Relaxed surfaces of Ag2HgGeTe4 (I-42m)

Miller indices refer to the conventional cell with roughly a = 6.5 Å, c = 12.0 Å. A slab's termination, or an adsorbate's site, needn't be the most stable one. Unless it was free, the lattice is the bulk crystal's, which may come from another functional.

A (102) slab (10 Ag, 5 Ge, 5 Hg and 20 Te atoms), relaxed in r2SCAN+rVV10:
40
Lattice="6.3335 0 0 0 17.882 0 0 0 23.4918" pbc="T T F"
Te 1.568 2.295 6.628
Te 1.38 11.05 6.97
Te 1.66 6.924 7.263
Te 1.769 15.641 7.344
Hg 0.316 0.22 7.846
Ag 0.641 4.474 7.893
Ge 0.413 8.989 8.026
Ag 0.429 13.375 8.004
Ag 2.668 2.354 9.104
Ag 2.729 11.251 9.362
Te 4.396 0.07 9.541
Te 4.706 9.118 9.532
Te 4.495 13.417 9.487
Ge 3.127 15.657 9.526
Te 4.814 4.244 9.556
Hg 3.252 6.555 9.673
Ag 6.182 0.093 11.616
Te 1.442 2.33 11.617
Te 1.545 15.762 11.644
Ge 6.239 4.455 11.746
Hg 6.259 13.396 11.746
Te 1.545 11.03 11.847
Te 1.442 6.579 11.875
Ag 6.182 8.816 11.876
Hg 3.252 2.354 13.819
Te 4.814 4.665 13.936
Te 4.396 8.839 13.951
Ge 3.127 11.134 13.966
Te 4.495 13.374 14.005
Te 4.706 17.673 13.96
Ag 2.729 15.54 14.13
Ag 2.668 6.555 14.387
Ag 0.429 13.416 15.487
Ge 0.413 17.802 15.466
Ag 0.641 4.436 15.599
Hg 0.316 8.689 15.646
Te 1.769 11.15 16.148
Te 1.66 1.985 16.229
Te 1.38 15.741 16.522
Te 1.568 6.614 16.864
